Relaxed surfaces of BNi8Zn8 (I4/mmm)

Miller indices refer to the conventional cell with roughly a = 7.6 Å, c = 6.7 Å. A slab's termination, or an adsorbate's site, needn't be the most stable one. Unless it was free, the lattice is the bulk crystal's, which may come from another functional.

A (112) slab (3 B, 24 Ni and 24 Zn atoms), relaxed in r2SCAN:
51
Lattice="6.3362 0 0 0 10.5414 0 0 0 22.756" pbc="T T F"
Zn 3.382 2.566 7.253
Zn 3.397 5.271 7.277
Ni 5.24 3.86 7.905
Ni 5.139 6.785 7.953
Ni 5.204 1.271 8.082
Ni 5.191 9.235 8.103
B 3.79 10.524 8.13
Zn 0.896 2.599 8.318
Zn 0.832 5.327 8.283
Zn 0.932 7.924 8.326
Zn 0.936 10.521 8.36
Ni 2.839 1.285 9.225
Ni 2.725 3.917 9.201
Ni 2.79 6.659 9.185
Ni 2.873 9.201 9.189
Zn 4.702 5.276 9.7
Zn 4.882 2.659 10.051
Zn 4.896 7.905 10.079
Zn 4.983 0.002 10.189
Ni 0.67 1.366 10.541
Ni 0.609 3.959 10.524
Ni 0.688 9.187 10.527
Ni 0.638 6.575 10.567
Zn 2.687 2.65 11.378
Zn 2.687 5.276 11.378
B 5.856 5.265 11.378
Zn 2.687 7.892 11.378
Zn 2.687 10.523 11.378
Ni 4.705 1.366 12.216
Ni 4.766 3.959 12.233
Ni 4.737 6.575 12.189
Ni 4.687 9.187 12.229
Zn 0.392 0.002 12.567
Zn 0.493 2.659 12.705
Zn 0.479 7.905 12.677
Zn 0.673 5.276 13.056
Ni 2.536 1.285 13.532
Ni 2.65 3.917 13.555
Ni 2.585 6.659 13.571
Ni 2.502 9.201 13.567
Zn 4.479 2.599 14.438
Zn 4.443 7.924 14.43
Zn 4.439 10.521 14.396
Zn 4.543 5.327 14.473
B 1.585 10.524 14.626
Ni 0.171 1.271 14.674
Ni 0.184 9.235 14.653
Ni 0.236 6.785 14.803
Ni 0.135 3.86 14.851
Zn 1.993 2.566 15.503
Zn 1.978 5.271 15.479

A (112) slab with H2O added as an adsorbate (3 B, 2 H, 24 Ni, 1 O and 24 Zn atoms), relaxed in r2SCAN with the first 28 atoms held:
54
Lattice="6.3362 0 0 0 10.5414 0 0 0 22.756" pbc="T T F"
Zn 3.382 2.566 6.003
Zn 3.397 5.271 6.027
Ni 5.24 3.86 6.655
Ni 5.139 6.785 6.703
Ni 5.204 1.271 6.832
Ni 5.191 9.235 6.853
B 3.79 10.524 6.88
Zn 0.832 5.327 7.033
Zn 0.896 2.599 7.068
Zn 0.932 7.924 7.076
Zn 0.936 10.521 7.11
Ni 2.79 6.659 7.935
Ni 2.873 9.201 7.939
Ni 2.839 1.285 7.975
Ni 2.725 3.917 7.951
Zn 4.702 5.276 8.45
Zn 4.882 2.659 8.801
Zn 4.896 7.905 8.829
Zn 4.983 0.002 8.939
Ni 0.67 1.366 9.291
Ni 0.609 3.959 9.274
Ni 0.638 6.575 9.317
Ni 0.688 9.187 9.277
Zn 2.687 2.65 10.128
Zn 2.687 5.276 10.128
B 5.856 5.265 10.128
Zn 2.687 7.892 10.128
Zn 2.687 10.523 10.128
Ni 4.699 1.361 10.946
Ni 4.741 6.576 10.941
Ni 4.748 3.964 10.96
Ni 4.693 9.184 10.974
Zn 0.394 0.007 11.324
Zn 0.483 2.658 11.447
Zn 0.484 7.908 11.431
Zn 0.67 5.274 11.816
Ni 2.531 1.3 12.284
Ni 2.633 3.894 12.331
Ni 2.594 6.663 12.314
Ni 2.51 9.206 12.32
Zn 4.517 2.613 13.118
Zn 4.459 10.534 13.119
Zn 4.565 5.306 13.228
Zn 4.452 7.923 13.179
Ni 0.194 1.288 13.448
Ni 0.193 9.241 13.412
B 1.592 10.532 13.376
Ni 0.188 3.827 13.617
Ni 0.246 6.795 13.559
Zn 1.994 5.286 14.221
Zn 2.049 2.54 14.361
H 4.127 2.013 15.809
O 3.189 1.921 16.052
H 3.06 0.972 16.172

A (112) slab with H2O added as an adsorbate (3 B, 2 H, 24 Ni, 1 O and 24 Zn atoms), relaxed in r2SCAN with the first 28 atoms held:
54
Lattice="6.3362 0 0 0 10.5414 0 0 0 22.756" pbc="T T F"
Zn 3.382 2.566 6.003
Zn 3.397 5.271 6.027
Ni 5.24 3.86 6.655
Ni 5.139 6.785 6.703
Ni 5.204 1.271 6.832
Ni 5.191 9.235 6.853
B 3.79 10.524 6.88
Zn 0.832 5.327 7.033
Zn 0.896 2.599 7.068
Zn 0.932 7.924 7.076
Zn 0.936 10.521 7.11
Ni 2.79 6.659 7.935
Ni 2.873 9.201 7.939
Ni 2.839 1.285 7.975
Ni 2.725 3.917 7.951
Zn 4.702 5.276 8.45
Zn 4.882 2.659 8.801
Zn 4.896 7.905 8.829
Zn 4.983 0.002 8.939
Ni 0.67 1.366 9.291
Ni 0.609 3.959 9.274
Ni 0.638 6.575 9.317
Ni 0.688 9.187 9.277
Zn 2.687 2.65 10.128
Zn 2.687 5.276 10.128
B 5.856 5.265 10.128
Zn 2.687 7.892 10.128
Zn 2.687 10.523 10.128
Ni 4.7 1.36 10.945
Ni 4.741 6.575 10.943
Ni 4.749 3.964 10.961
Ni 4.693 9.184 10.974
Zn 0.395 0.007 11.325
Zn 0.484 2.658 11.449
Zn 0.484 7.908 11.432
Zn 0.668 5.274 11.816
Ni 2.533 1.301 12.291
Ni 2.633 3.894 12.327
Ni 2.592 6.664 12.312
Ni 2.509 9.207 12.319
Zn 4.519 2.611 13.115
Zn 4.46 10.532 13.116
Zn 4.561 5.305 13.232
Zn 4.45 7.924 13.179
Ni 0.195 1.284 13.449
Ni 0.195 9.241 13.412
B 1.599 10.532 13.384
Ni 0.187 3.83 13.62
Ni 0.241 6.796 13.558
Zn 1.991 5.289 14.218
Zn 2.04 2.535 14.367
H 3.925 1.407 15.752
O 3.328 2.119 16.036
H 3.919 2.878 16.147

A (112) slab with NH3 added as an adsorbate (3 B, 3 H, 1 N, 24 Ni and 24 Zn atoms), relaxed in r2SCAN with the first 28 atoms held:
55
Lattice="6.3362 0 0 0 10.5414 0 0 0 22.756" pbc="T T F"
Zn 3.382 2.566 6.003
Zn 3.397 5.271 6.027
Ni 5.24 3.86 6.655
Ni 5.139 6.785 6.703
Ni 5.204 1.271 6.832
Ni 5.191 9.235 6.853
B 3.79 10.524 6.88
Zn 0.832 5.327 7.033
Zn 0.896 2.599 7.068
Zn 0.932 7.924 7.076
Zn 0.936 10.521 7.11
Ni 2.79 6.659 7.935
Ni 2.873 9.201 7.939
Ni 2.839 1.285 7.975
Ni 2.725 3.917 7.951
Zn 4.702 5.276 8.45
Zn 4.882 2.659 8.801
Zn 4.896 7.905 8.829
Zn 4.983 0.002 8.939
Ni 0.67 1.366 9.291
Ni 0.609 3.959 9.274
Ni 0.638 6.575 9.317
Ni 0.688 9.187 9.277
Zn 2.687 2.65 10.128
Zn 2.687 5.276 10.128
B 5.856 5.265 10.128
Zn 2.687 7.892 10.128
Zn 2.687 10.523 10.128
Ni 4.697 1.361 10.947
Ni 4.741 6.575 10.943
Ni 4.747 3.965 10.963
Ni 4.691 9.183 10.976
Zn 0.391 0.004 11.319
Zn 0.48 2.658 11.441
Zn 0.482 7.907 11.431
Zn 0.669 5.275 11.817
Ni 2.527 1.302 12.283
Ni 2.626 3.887 12.333
Ni 2.592 6.662 12.313
Ni 2.505 9.204 12.319
Zn 4.509 2.612 13.123
Zn 4.452 10.533 13.118
Zn 4.561 5.301 13.23
Zn 4.448 7.922 13.179
Ni 0.186 1.288 13.434
Ni 0.187 9.242 13.41
B 1.585 10.533 13.368
Ni 0.19 3.817 13.611
Ni 0.24 6.797 13.56
Zn 1.986 5.283 14.215
Zn 2.051 2.526 14.379
H 4.049 1.917 15.935
N 3.046 1.876 16.106
H 2.806 0.904 16.275
H 2.844 2.407 16.946

A (112) slab with NH3 added as an adsorbate (3 B, 3 H, 1 N, 24 Ni and 24 Zn atoms), relaxed in r2SCAN with the first 28 atoms held:
55
Lattice="6.3362 0 0 0 10.5414 0 0 0 22.756" pbc="T T F"
Zn 3.382 2.566 6.003
Zn 3.397 5.271 6.027
Ni 5.24 3.86 6.655
Ni 5.139 6.785 6.703
Ni 5.204 1.271 6.832
Ni 5.191 9.235 6.853
B 3.79 10.524 6.88
Zn 0.832 5.327 7.033
Zn 0.896 2.599 7.068
Zn 0.932 7.924 7.076
Zn 0.936 10.521 7.11
Ni 2.79 6.659 7.935
Ni 2.873 9.201 7.939
Ni 2.839 1.285 7.975
Ni 2.725 3.917 7.951
Zn 4.702 5.276 8.45
Zn 4.882 2.659 8.801
Zn 4.896 7.905 8.829
Zn 4.983 0.002 8.939
Ni 0.67 1.366 9.291
Ni 0.609 3.959 9.274
Ni 0.638 6.575 9.317
Ni 0.688 9.187 9.277
Zn 2.687 2.65 10.128
Zn 2.687 5.276 10.128
B 5.856 5.265 10.128
Zn 2.687 7.892 10.128
Zn 2.687 10.523 10.128
Ni 4.739 6.579 10.94
Ni 4.701 1.368 10.958
Ni 4.75 3.962 10.966
Ni 4.7 9.195 10.971
Zn 0.395 0.015 11.308
Zn 0.477 2.679 11.447
Zn 0.486 7.89 11.467
Zn 0.612 5.344 11.881
Ni 2.524 1.296 12.262
Ni 2.614 3.907 12.264
Ni 2.59 6.648 12.32
Ni 2.488 9.214 12.318
Zn 4.453 7.93 13.094
Zn 4.416 10.539 13.142
Zn 4.464 2.613 13.174
Zn 4.547 5.312 13.202
B 1.588 0.013 13.387
Ni 0.154 1.284 13.421
Ni 0.168 9.291 13.382
Ni 0.14 3.83 13.617
Ni 0.274 6.849 13.748
Zn 2.036 5.204 14.197
Zn 2.002 2.541 14.252
N 0.06 7.298 15.692
H 5.738 8.054 15.854
H 0.951 7.585 16.082
H 6.076 6.476 16.192
